Relaxed surfaces of PdZn15Te15 (Pmn21)

Miller indices refer to the conventional cell with roughly a = 13.0 Å, b = 21.9 Å, c = 6.2 Å. A slab's termination, or an adsorbate's site, needn't be the most stable one. Unless it was free, the lattice is the bulk crystal's, which may come from another functional.

A (010) slab (2 Pd, 30 Te and 30 Zn atoms), relaxed in r2SCAN:
62
Lattice="6.1389 0 0 0 13.0205 0 0 0 33.8615" pbc="T T F"
Te 2.909 0 6.91
Te 3.03 4.367 7.001
Te 3.03 8.654 7.001
Zn 4.24 2.217 7.68
Zn 4.24 10.803 7.68
Zn 4.268 6.51 7.755
Pd 5.308 0 8.142
Zn 1.639 0 9.225
Zn 1.686 4.372 9.255
Zn 1.686 8.648 9.255
Te 0.104 6.51 9.418
Te 0.104 2.237 9.48
Te 0.104 10.784 9.48
Te 3.115 0 11.474
Te 3.127 4.351 11.514
Te 3.127 8.67 11.514
Zn 4.644 2.169 11.595
Zn 4.674 6.51 11.583
Zn 4.644 10.851 11.595
Zn 1.597 0 13.651
Te 0.063 2.169 13.724
Zn 1.589 4.341 13.674
Te 0.065 6.51 13.726
Zn 1.589 8.68 13.674
Te 0.063 10.852 13.724
Te 3.127 0 15.83
Te 3.13 4.339 15.836
Te 3.13 8.682 15.836
Zn 4.657 2.167 15.875
Zn 4.653 6.51 15.879
Zn 4.657 10.853 15.875
Zn 1.584 0 17.983
Te 0.06 2.172 18.025
Zn 1.588 4.343 17.986
Te 0.057 6.51 18.031
Zn 1.588 8.678 17.986
Te 0.06 10.849 18.025
Te 3.134 0 20.136
Te 3.132 4.342 20.138
Te 3.132 8.679 20.138
Zn 4.658 2.169 20.187
Zn 4.667 6.51 20.211
Zn 4.658 10.851 20.187
Zn 1.604 0 22.278
Te 0.058 2.16 22.348
Zn 1.575 4.341 22.267
Zn 1.575 8.68 22.267
Te 0.058 10.861 22.348
Te 0.046 6.51 22.388
Te 3.174 0 24.443
Te 3.174 4.273 24.381
Te 3.174 8.747 24.381
Zn 4.756 2.138 24.606
Zn 4.709 6.51 24.636
Zn 4.756 10.883 24.606
Pd 2.239 6.51 25.72
Zn 1.199 0 26.106
Zn 1.17 4.293 26.181
Zn 1.17 8.728 26.181
Te 6.1 2.144 26.861
Te 6.1 10.877 26.861
Te 5.979 6.51 26.951

A (010) slab (2 Pd, 30 Te and 30 Zn atoms), relaxed in r2SCAN:
62
Lattice="6.1389 0 0 0 13.0205 0 0 0 33.8868" pbc="T T F"
Te 6.072 2.17 6.969
Te 6.067 6.51 6.981
Te 6.072 10.851 6.969
Zn 1.139 0 7.694
Zn 1.144 4.34 7.688
Zn 1.144 8.681 7.688
Zn 4.683 2.165 9.204
Zn 4.685 6.51 9.224
Zn 4.683 10.855 9.204
Te 3.145 0 9.33
Te 3.146 4.338 9.325
Te 3.146 8.683 9.325
Te 0.049 2.148 11.427
Te 0.057 6.51 11.448
Te 0.049 10.872 11.427
Zn 1.616 0 11.501
Zn 1.572 4.321 11.473
Zn 1.572 8.699 11.473
Zn 4.732 2.129 13.635
Te 3.133 4.24 13.58
Zn 4.671 6.51 13.58
Te 3.133 8.781 13.58
Zn 4.732 10.891 13.635
Te 3.146 0 13.666
Pd 2.503 6.51 14.955
Zn 1.578 0 15.805
Te 0.065 2.183 15.826
Te 6.079 6.51 15.845
Te 0.065 10.837 15.826
Zn 1.595 4.312 15.866
Zn 1.595 8.708 15.866
Te 3.009 0 18.042
Zn 4.665 2.198 18.021
Zn 4.665 10.822 18.021
Te 3.134 4.327 18.061
Zn 4.647 6.51 18.082
Te 3.134 8.694 18.061
Pd 5.572 0 18.932
Te 0.076 6.51 20.221
Zn 1.601 0 20.306
Te 0.063 2.271 20.307
Zn 1.662 4.381 20.251
Zn 1.662 8.639 20.251
Te 0.063 10.75 20.307
Te 3.126 0 22.439
Zn 4.641 2.189 22.414
Zn 4.686 6.51 22.386
Zn 4.641 10.832 22.414
Te 3.119 4.362 22.46
Te 3.119 8.658 22.46
Te 0.077 2.172 24.562
Te 0.076 6.51 24.557
Te 0.077 10.848 24.562
Zn 1.616 0 24.663
Zn 1.614 4.345 24.682
Zn 1.614 8.676 24.682
Zn 4.213 2.17 26.199
Zn 4.208 6.51 26.193
Zn 4.213 10.85 26.199
Te 2.997 0 26.906
Te 3.003 4.34 26.918
Te 3.003 8.68 26.918
